Relaxed structures: F-43m ZnSe(110) on Fm-3m SrF2(110)

1 cell of ZnSe(110) on 1 of SrF2(110), with [1-10] along [1-10]; the film is strained by +2.3% and +2.3% in the plane and −1.4% along its normal. The learned potential PET-MAD placed the film on the substrate, for up to three pairs of terminations. DFT then relaxed up to 6 Å on each side of the interface, with the rest of the substrate held and the rest of the film rigid, and the same atoms of each slab alone.

The interface (18 F, 10 Se, 9 Sr and 10 Zn atoms), relaxed in r2SCAN+rVV10:
47
Lattice="4.0827 0 0 0 5.7739 0 0 0 50.4" pbc="T T F"
F 2.042 1.354 7.119
F 2.042 4.419 7.111
Sr 0 0 7.247
Sr 2.04 2.887 9.071
F 0.001 1.447 9.159
F 0.001 4.326 9.157
Sr 4.082 0 11.195
F 2.042 1.446 11.161
F 2.042 4.326 11.16
F 0 1.444 13.217
Sr 2.041 2.887 13.217
F 0 4.33 13.217
Sr 0 0 15.258
F 2.041 1.444 15.258
F 2.041 4.33 15.258
F 0 1.444 17.299
Sr 2.041 2.887 17.299
F 0 4.33 17.299
Sr 4.082 0.004 19.33
F 2.041 1.45 19.328
F 2.041 4.33 19.354
F 4.081 1.472 21.3
Sr 2.04 2.873 21.404
F 4.082 4.335 21.421
F 2.04 1.2 23.097
Sr 4.081 0.035 23.335
F 2.039 4.315 23.717
Se 4.08 2.304 25.477
Zn 2.039 3.529 25.62
Se 2.038 5.257 27.373
Zn 4.079 0.902 27.452
Se 4.078 2.38 29.4
Zn 2.037 3.789 29.366
Zn 4.078 0.893 31.342
Se 2.036 5.255 31.342
Se 4.077 2.368 33.309
Zn 2.037 3.78 33.309
Zn 4.078 0.893 35.277
Se 2.036 5.255 35.277
Se 4.077 2.368 37.245
Zn 2.037 3.78 37.245
Zn 4.08 0.885 39.188
Se 2.037 5.238 39.224
Se 4.079 2.366 41.17
Zn 2.039 3.78 41.24
Zn 4.076 0.475 42.654
Se 2.036 5.143 43.26

The strained slab of F-43m ZnSe(110) alone (10 Se and 10 Zn atoms), relaxed in r2SCAN+rVV10:
20
Lattice="4.0827 0 0 0 5.7739 0 0 0 32" pbc="T T F"
Se 4.07 2.264 7.034
Zn 2.027 3.367 7.641
Zn 4.074 0.898 9.052
Se 2.031 5.26 9.125
Se 4.072 2.356 11.07
Zn 2.032 3.776 11.106
Zn 4.071 0.9 13.048
Se 2.03 5.261 13.048
Se 4.071 2.374 15.016
Zn 2.03 3.787 15.016
Zn 4.071 0.9 16.983
Se 2.03 5.261 16.983
Se 4.071 2.374 18.951
Zn 2.03 3.787 18.951
Zn 4.074 0.892 20.894
Se 2.031 5.245 20.93
Se 4.072 2.373 22.876
Zn 2.033 3.787 22.946
Zn 4.069 0.481 24.36
Se 2.03 5.149 24.966
